Relaxed crystal structures

Zr5Sn4N3 (P-3m1), relaxed in r2SCAN:
{"group": "P-3m1", "cell": {"a": 3.29, "c": 22.555}, "sites": [["N", "1a", 0, 0, 0], ["Zr", "2d", "1/3", "2/3", 0.0568], ["Sn", "2d", "2/3", "1/3", 0.163], ["Sn", "2c", 0, 0, 0.2771], ["Zr", "2d", "1/3", "2/3", 0.3832], ["N", "2d", "2/3", "1/3", 0.4434], ["Zr", "1b", 0, 0, 0.5]]}

Bi2Sc3Zr3N4 (Pnnm), relaxed in r2SCAN:
{"group": "Pnnm", "cell": {"a": 5.792, "b": 19.505, "c": 3.339}, "sites": [["Zr", "2a", 0, 0, 0], ["Sc", "2c", 0, 0.5, 0], ["N", "4g", 0.6681, 0.0673, 0], ["N", "4g", 0.165, 0.067, 0.5], ["Zr", "4g", 0.3402, 0.1256, 0], ["Sc", "4g", 0.8325, 0.1246, 0.5], ["Bi", "4g", 0.0023, 0.2507, 0]]}

In5Zr5Nb4N6 (P3m1), relaxed in r2SCAN:
{"group": "P3m1", "cell": {"a": 3.182, "c": 35.581}, "sites": [["In", "1a", 0, 0, 0], ["Nb", "1b", "1/3", "2/3", 0.0671], ["N", "1c", "2/3", "1/3", 0.1024], ["Zr", "1a", 0, 0, 0.1393], ["N", "1b", "1/3", "2/3", 0.176], ["Nb", "1c", "2/3", "1/3", 0.2112], ["In", "1a", 0, 0, 0.2788], ["In", "1b", "1/3", "2/3", 0.3527], ["Nb", "1c", "2/3", "1/3", 0.4203], ["N", "1a", 0, 0, 0.4554], ["Zr", "1b", "1/3", "2/3", 0.4926], ["N", "1c", "2/3", "1/3", 0.5291], ["Zr", "1a", 0, 0, 0.5678], ["In", "1b", "1/3", "2/3", 0.6386], ["Nb", "1a", 0, 0, 0.7063], ["N", "1c", "2/3", "1/3", 0.7414], ["Zr", "1b", "1/3", "2/3", 0.7788], ["N", "1a", 0, 0, 0.8151], ["Zr", "1c", "2/3", "1/3", 0.8538], ["In", "1b", "1/3", "2/3", 0.9251]]}

In5Zr5Nb4N6 (P3m1), relaxed in r2SCAN:
{"group": "P3m1", "cell": {"a": 3.16, "c": 36.621}, "sites": [["In", "1a", 0, 0, 0], ["Nb", "1b", "1/3", "2/3", 0.0647], ["N", "1c", "2/3", "1/3", 0.1016], ["Zr", "1b", "1/3", "2/3", 0.1406], ["N", "1a", 0, 0, 0.1798], ["Nb", "1b", "1/3", "2/3", 0.2166], ["In", "1c", "2/3", "1/3", 0.2813], ["In", "1c", "2/3", "1/3", 0.3583], ["Nb", "1b", "1/3", "2/3", 0.4227], ["N", "1a", 0, 0, 0.4594], ["Zr", "1b", "1/3", "2/3", 0.499], ["N", "1c", "2/3", "1/3", 0.5343], ["Zr", "1a", 0, 0, 0.5709], ["In", "1b", "1/3", "2/3", 0.6404], ["Nb", "1a", 0, 0, 0.7056], ["N", "1c", "2/3", "1/3", 0.7423], ["Zr", "1a", 0, 0, 0.7828], ["N", "1b", "1/3", "2/3", 0.818], ["Zr", "1c", "2/3", "1/3", 0.8541], ["In", "1a", 0, 0, 0.9227]]}

In5Zr5Nb4N6 (P3m1), relaxed in r2SCAN:
{"group": "P3m1", "cell": {"a": 3.173, "c": 36.011}, "sites": [["In", "1a", 0, 0, 0], ["Nb", "1b", "1/3", "2/3", 0.066], ["N", "1c", "2/3", "1/3", 0.0995], ["Zr", "1a", 0, 0, 0.1383], ["N", "1c", "2/3", "1/3", 0.1771], ["Nb", "1b", "1/3", "2/3", 0.2107], ["In", "1a", 0, 0, 0.2766], ["In", "1a", 0, 0, 0.3548], ["Nb", "1b", "1/3", "2/3", 0.4206], ["N", "1c", "2/3", "1/3", 0.455], ["Zr", "1a", 0, 0, 0.494], ["N", "1c", "2/3", "1/3", 0.5326], ["Zr", "1b", "1/3", "2/3", 0.5677], ["In", "1a", 0, 0, 0.638], ["Nb", "1b", "1/3", "2/3", 0.7046], ["N", "1c", "2/3", "1/3", 0.7391], ["Zr", "1a", 0, 0, 0.7782], ["N", "1c", "2/3", "1/3", 0.8169], ["Zr", "1b", "1/3", "2/3", 0.8518], ["In", "1a", 0, 0, 0.9215]]}

In5Zr8N11 (P-3m1), relaxed in r2SCAN:
{"group": "P-3m1", "cell": {"a": 3.274, "c": 39.924}, "sites": [["In", "1a", 0, 0, 0], ["N", "2c", 0, 0, 0.0588], ["Zr", "2d", "1/3", "2/3", 0.0824], ["N", "2d", "2/3", "1/3", 0.1191], ["Zr", "2c", 0, 0, 0.1516], ["N", "2d", "1/3", "2/3", 0.1843], ["Zr", "2d", "2/3", "1/3", 0.2205], ["N", "2c", 0, 0, 0.2446], ["In", "2c", 0, 0, 0.3019], ["In", "2d", "1/3", "2/3", 0.3829], ["N", "2d", "1/3", "2/3", 0.4405], ["Zr", "2d", "2/3", "1/3", 0.4642], ["N", "1b", 0, 0, 0.5]]}

In5Zr8N11 (R-3m), relaxed in r2SCAN:
{"group": "R-3m", "cell": {"a": 3.271, "c": 118.506}, "sites": [["In", "3a", 0, 0, 0], ["N", "6c", 0, 0, 0.0198], ["Zr", "6c", 0, 0, 0.3611], ["N", "6c", 0, 0, 0.7068], ["Zr", "6c", 0, 0, 0.0511], ["N", "6c", 0, 0, 0.3955], ["Zr", "6c", 0, 0, 0.7409], ["N", "6c", 0, 0, 0.0825], ["In", "6c", 0, 0, 0.1014], ["In", "6c", 0, 0, 0.1275], ["N", "6c", 0, 0, 0.1466], ["Zr", "6c", 0, 0, 0.8213], ["N", "3b", 0, 0, 0.5]]}

In5Zr8N11 (R-3m), relaxed in PBEsol:
{"group": "R-3m", "cell": {"a": 3.246, "c": 117.295}, "sites": [["In", "3a", 0, 0, 0], ["N", "6c", 0, 0, 0.0196], ["Zr", "6c", 0, 0, 0.3612], ["N", "6c", 0, 0, 0.7067], ["Zr", "6c", 0, 0, 0.0511], ["N", "6c", 0, 0, 0.3955], ["Zr", "6c", 0, 0, 0.7408], ["N", "6c", 0, 0, 0.0827], ["In", "6c", 0, 0, 0.1015], ["In", "6c", 0, 0, 0.1273], ["N", "6c", 0, 0, 0.1464], ["Zr", "6c", 0, 0, 0.8213], ["N", "3b", 0, 0, 0.5]]}

In6Zr9N13 (P-3m1), relaxed in r2SCAN:
{"group": "P-3m1", "cell": {"a": 3.276, "c": 46.228}, "sites": [["Zr", "1a", 0, 0, 0], ["N", "2d", "1/3", "2/3", 0.0284], ["Zr", "2d", "2/3", "1/3", 0.0593], ["N", "2c", 0, 0, 0.0803], ["In", "2c", 0, 0, 0.129], ["In", "2c", 0, 0, 0.1964], ["N", "2c", 0, 0, 0.2451], ["Zr", "2d", "1/3", "2/3", 0.2658], ["N", "2d", "2/3", "1/3", 0.2962], ["Zr", "2c", 0, 0, 0.3277], ["N", "2d", "1/3", "2/3", 0.3478], ["In", "2d", "1/3", "2/3", 0.3986], ["N", "2d", "1/3", "2/3", 0.4486], ["Zr", "2d", "2/3", "1/3", 0.469], ["N", "1b", 0, 0, 0.5]]}

In6Zr9N13 (P-3m1), relaxed in PBEsol:
{"group": "P-3m1", "cell": {"a": 3.252, "c": 45.823}, "sites": [["Zr", "1a", 0, 0, 0], ["N", "2d", "1/3", "2/3", 0.0285], ["Zr", "2d", "2/3", "1/3", 0.0591], ["N", "2c", 0, 0, 0.0806], ["In", "2c", 0, 0, 0.129], ["In", "2c", 0, 0, 0.1959], ["N", "2c", 0, 0, 0.2445], ["Zr", "2d", "1/3", "2/3", 0.2657], ["N", "2d", "2/3", "1/3", 0.296], ["Zr", "2c", 0, 0, 0.3273], ["N", "2d", "1/3", "2/3", 0.3478], ["In", "2d", "1/3", "2/3", 0.3984], ["N", "2d", "1/3", "2/3", 0.4483], ["Zr", "2d", "2/3", "1/3", 0.4692], ["N", "1b", 0, 0, 0.5]]}

In6Hf3Zr6N13 (P2/m), relaxed in PBEsol:
{"group": "P2/m", "cell": {"a": 5.616, "b": 3.24, "c": 45.765, "beta": 90.11}, "sites": [["Zr", "1a", 0, 0, 0], ["Zr", "1e", 0.5, 0.5, 0], ["N", "2m", 0.3356, 0, 0.0287], ["N", "2n", 0.8322, 0.5, 0.0287], ["Hf", "2m", 0.6675, 0, 0.059], ["Zr", "2n", 0.1676, 0.5, 0.0592], ["N", "2m", -0.0018, 0, 0.0807], ["N", "2n", 0.5044, 0.5, 0.0805], ["In", "2m", 0.0019, 0, 0.1291], ["In", "2n", 0.5024, 0.5, 0.129], ["In", "2m", -0.0015, 0, 0.1955], ["In", "2n", 0.4978, 0.5, 0.1956], ["N", "2m", 0.0014, 0, 0.244], ["N", "2n", 0.4951, 0.5, 0.2442], ["Hf", "2m", 0.332, 0, 0.2657], ["Zr", "2n", 0.8314, 0.5, 0.265], ["N", "2m", 0.6639, 0, 0.2954], ["N", "2n", 0.1675, 0.5, 0.2954], ["Zr", "2m", -0.0003, 0, 0.3269], ["Zr", "2n", 0.4997, 0.5, 0.327], ["N", "2m", 0.3327, 0, 0.3477], ["N", "2n", 0.8337, 0.5, 0.3476], ["In", "2m", 0.3331, 0, 0.3983], ["In", "2n", 0.8322, 0.5, 0.3985], ["N", "2m", 0.336, 0, 0.4483], ["N", "2n", 0.8291, 0.5, 0.4485], ["Hf", "2m", 0.6664, 0, 0.4696], ["Zr", "2n", 0.1658, 0.5, 0.4689], ["N", "1c", 0, 0, 0.5], ["N", "1h", 0.5, 0.5, 0.5]]}

In6Zr9N13 (R3m), relaxed in r2SCAN:
{"group": "R3m", "cell": {"a": 3.276, "c": 138.454}, "sites": [["Zr", "3a", 0, 0, 0], ["N", "3a", 0, 0, 0.3428], ["Zr", "3a", 0, 0, 0.6866], ["N", "3a", 0, 0, 0.0268], ["In", "3a", 0, 0, 0.0436], ["N", "3a", 0, 0, 0.0605], ["Zr", "3a", 0, 0, 0.7339], ["N", "3a", 0, 0, 0.411], ["Zr", "3a", 0, 0, 0.0879], ["N", "3a", 0, 0, 0.7615], ["In", "3a", 0, 0, 0.7777], ["In", "3a", 0, 0, 0.7998], ["N", "3a", 0, 0, 0.816], ["Zr", "3a", 0, 0, 0.1562], ["N", "3a", 0, 0, 0.4998], ["Zr", "3a", 0, 0, 0.8436], ["N", "3a", 0, 0, 0.1836], ["In", "3a", 0, 0, 0.2006], ["N", "3a", 0, 0, 0.2175], ["Zr", "3a", 0, 0, 0.8909], ["N", "3a", 0, 0, 0.5681], ["Zr", "3a", 0, 0, 0.2449], ["N", "3a", 0, 0, 0.9185], ["In", "3a", 0, 0, 0.9347], ["In", "3a", 0, 0, 0.957], ["N", "3a", 0, 0, 0.9732], ["Zr", "3a", 0, 0, 0.3135], ["N", "3a", 0, 0, 0.6572]]}

In7Zr10N15 (P-3m1), relaxed in PBEsol:
{"group": "P-3m1", "cell": {"a": 3.258, "c": 52.47}, "sites": [["N", "1a", 0, 0, 0], ["Zr", "2d", "1/3", "2/3", 0.0269], ["N", "2d", "2/3", "1/3", 0.0451], ["In", "2d", "2/3", "1/3", 0.0878], ["In", "2d", "2/3", "1/3", 0.146], ["N", "2d", "2/3", "1/3", 0.1883], ["Zr", "2d", "1/3", "2/3", 0.2068], ["N", "2c", 0, 0, 0.2332], ["Zr", "2d", "2/3", "1/3", 0.2606], ["N", "2d", "1/3", "2/3", 0.2784], ["In", "2d", "1/3", "2/3", 0.3227], ["N", "2d", "1/3", "2/3", 0.3662], ["Zr", "2c", 0, 0, 0.3844], ["N", "2d", "2/3", "1/3", 0.4112], ["Zr", "2d", "1/3", "2/3", 0.4382], ["N", "2c", 0, 0, 0.4563], ["In", "1b", 0, 0, 0.5]]}

In14Hf7Zr13N30 (Pm), relaxed in r2SCAN:
{"group": "Pm", "cell": {"a": 5.657, "b": 3.267, "c": 52.92, "beta": 89.99}, "sites": [["N", "1a", 0, 0, 0], ["N", "1b", 0.5, 0.5, 0], ["Hf", "1a", 0.3327, 0, 0.0265], ["Zr", "1b", 0.8333, 0.5, 0.0273], ["N", "1a", 0.6623, 0, 0.0447], ["N", "1b", 0.1705, 0.5, 0.0444], ["In", "1a", 0.6653, 0, 0.0877], ["In", "1b", 0.1665, 0.5, 0.0875], ["In", "1a", 0.6656, 0, 0.1464], ["In", "1b", 0.1666, 0.5, 0.1466], ["N", "1a", 0.6631, 0, 0.1887], ["N", "1b", 0.1699, 0.5, 0.1889], ["Hf", "1a", 0.3328, 0, 0.2072], ["Zr", "1b", 0.8335, 0.5, 0.2066], ["N", "1a", 0.0019, 0, 0.2331], ["N", "1b", 0.4978, 0.5, 0.2332], ["Zr", "1a", 0.6665, 0, 0.2609], ["Zr", "1b", 0.1665, 0.5, 0.2609], ["N", "1a", 0.3336, 0, 0.2784], ["N", "1b", 0.8327, 0.5, 0.2783], ["In", "1a", 0.3326, 0, 0.323], ["In", "1b", 0.8339, 0.5, 0.3232], ["N", "1a", 0.3295, 0, 0.3666], ["N", "1b", 0.837, 0.5, 0.3668], ["Hf", "1a", -0.0003, 0, 0.3848], ["Zr", "1b", 0.5002, 0.5, 0.3841], ["N", "1a", 0.6667, 0, 0.4113], ["N", "1b", 0.1666, 0.5, 0.4113], ["Hf", "1a", 0.3336, 0, 0.4379], ["Zr", "1b", 0.833, 0.5, 0.4387], ["N", "1a", 0.0038, 0, 0.456], ["N", "1b", 0.4962, 0.5, 0.4558], ["In", "1a", 0.0009, 0, 0.4999], ["In", "1b", 0.4997, 0.5, 0.4998], ["N", "1a", 0.0002, 0, 0.5437], ["N", "1b", 0.5011, 0.5, 0.5438], ["Zr", "1a", 0.6674, 0, 0.5616], ["Zr", "1b", 0.1673, 0.5, 0.5615], ["N", "1a", 0.3319, 0, 0.5889], ["N", "1b", 0.836, 0.5, 0.5888], ["Hf", "1a", 0.0009, 0, 0.6153], ["Zr", "1b", 0.5002, 0.5, 0.6159], ["N", "1a", 0.6705, 0, 0.6335], ["N", "1b", 0.164, 0.5, 0.6333], ["In", "1a", 0.6678, 0, 0.677], ["In", "1b", 0.1667, 0.5, 0.6768], ["N", "1a", 0.6667, 0, 0.7216], ["N", "1b", 0.1676, 0.5, 0.7217], ["Zr", "1a", 0.3338, 0, 0.7391], ["Zr", "1b", 0.8338, 0.5, 0.7391], ["N", "1a", -0.0016, 0, 0.7669], ["N", "1b", 0.5025, 0.5, 0.7669], ["Hf", "1a", 0.6675, 0, 0.7928], ["Zr", "1b", 0.1668, 0.5, 0.7934], ["N", "1a", 0.3372, 0, 0.8113], ["N", "1b", 0.8303, 0.5, 0.8112], ["In", "1a", 0.3347, 0, 0.8536], ["In", "1b", 0.8337, 0.5, 0.8535], ["In", "1a", 0.3346, 0, 0.9123], ["In", "1b", 0.8334, 0.5, 0.9125], ["N", "1a", 0.3377, 0, 0.9553], ["N", "1b", 0.8295, 0.5, 0.9556], ["Hf", "1a", 0.6673, 0, 0.9735], ["Zr", "1b", 0.1667, 0.5, 0.9727]]}
